Relaxed structures: P63/mmc Zr(10-10) on R-3m MgCN2(01-12)

1 cell of Zr(10-10) on 1 of MgCN2(01-12), with [1-210] along [2-1-10]; the film is strained by +0.2% and −1.5% in the plane and +0.5% along its normal. The learned potential PET-MAD placed the film on the substrate, for up to three pairs of terminations. DFT then relaxed up to 6 Å on each side of the interface, with the rest of the substrate held and the rest of the film rigid, and the same atoms of each slab alone.

The interface (7 C, 7 Mg, 14 N and 10 Zr atoms), relaxed in r2SCAN+rVV10:
38
Lattice="3.2429 0 0 0 5.0642 0 0 0 43.2" pbc="T T F"
N 1.62 2.479 6.726
C 1.621 1.314 7.051
Mg 3.241 3.781 7.165
N 1.621 0.133 7.419
N 3.242 3.556 9.297
C 3.242 2.411 9.711
Mg 1.62 4.945 9.66
N 3.242 1.263 10.123
N 1.621 4.582 11.842
Mg 0 0.911 12.295
C 1.621 3.443 12.295
N 1.621 2.304 12.749
N 0 0.556 14.452
Mg 1.621 1.949 14.905
C 0 4.481 14.905
N 0 3.343 15.358
N 1.621 1.594 17.061
C 1.621 0.456 17.514
Mg 0 2.988 17.514
N 1.621 4.381 17.967
N 0 2.677 19.695
C 0 1.517 20.056
Mg 1.622 3.991 20.21
N 0.001 0.356 20.432
Mg 0.001 0.282 22.455
N 1.622 3.854 22.564
N 1.622 1.475 23.38
C 1.622 2.815 23.469
Zr 1.622 4.624 24.68
Zr 0 2.067 25.174
Zr 0 4.543 27.313
Zr 1.621 2.013 28.057
Zr 1.623 4.546 30.013
Zr 0.002 2.014 30.952
Zr 3.236 4.551 32.809
Zr 1.615 2.019 33.732
Zr 1.609 4.548 35.542
Zr 3.229 2.017 36.45

The slab of R-3m MgCN2(01-12) alone (7 C, 7 Mg and 14 N atoms), relaxed in r2SCAN+rVV10:
28
Lattice="3.2429 0 0 0 5.0642 0 0 0 30.24" pbc="T T F"
N 1.62 2.479 6.938
C 1.621 1.314 7.264
Mg 3.241 3.781 7.378
N 1.621 0.133 7.631
N 3.242 3.556 9.51
C 3.242 2.411 9.923
Mg 1.62 4.945 9.873
N 3.242 1.263 10.336
N 1.621 4.582 12.055
Mg 0 0.911 12.508
C 1.621 3.443 12.508
N 1.621 2.304 12.961
N 0 0.556 14.664
Mg 1.621 1.949 15.117
C 0 4.481 15.117
N 0 3.343 15.57
N 1.621 1.594 17.274
C 1.621 0.456 17.727
Mg 0 2.988 17.727
N 1.621 4.381 18.18
N 0 2.648 19.907
C 0 1.497 20.316
Mg 1.622 4.024 20.358
N 0.001 0.347 20.727
N 1.622 3.772 22.614
Mg 0.001 0.126 22.847
C 1.623 2.588 22.978
N 1.623 1.423 23.313

The strained slab of P63/mmc Zr(10-10) alone (10 Zr atoms), relaxed in r2SCAN+rVV10:
10
Lattice="3.2429 0 0 0 5.0642 0 0 0 25.6" pbc="T T F"
Zr 1.666 4.757 6.749
Zr 0.044 2.225 7.685
Zr 0.045 4.757 9.514
Zr 1.666 2.224 10.487
Zr 1.669 4.754 12.331
Zr 0.048 2.222 13.271
Zr 0.039 4.759 15.128
Zr 1.661 2.227 16.05
Zr 1.655 4.756 17.86
Zr 0.032 2.225 18.768
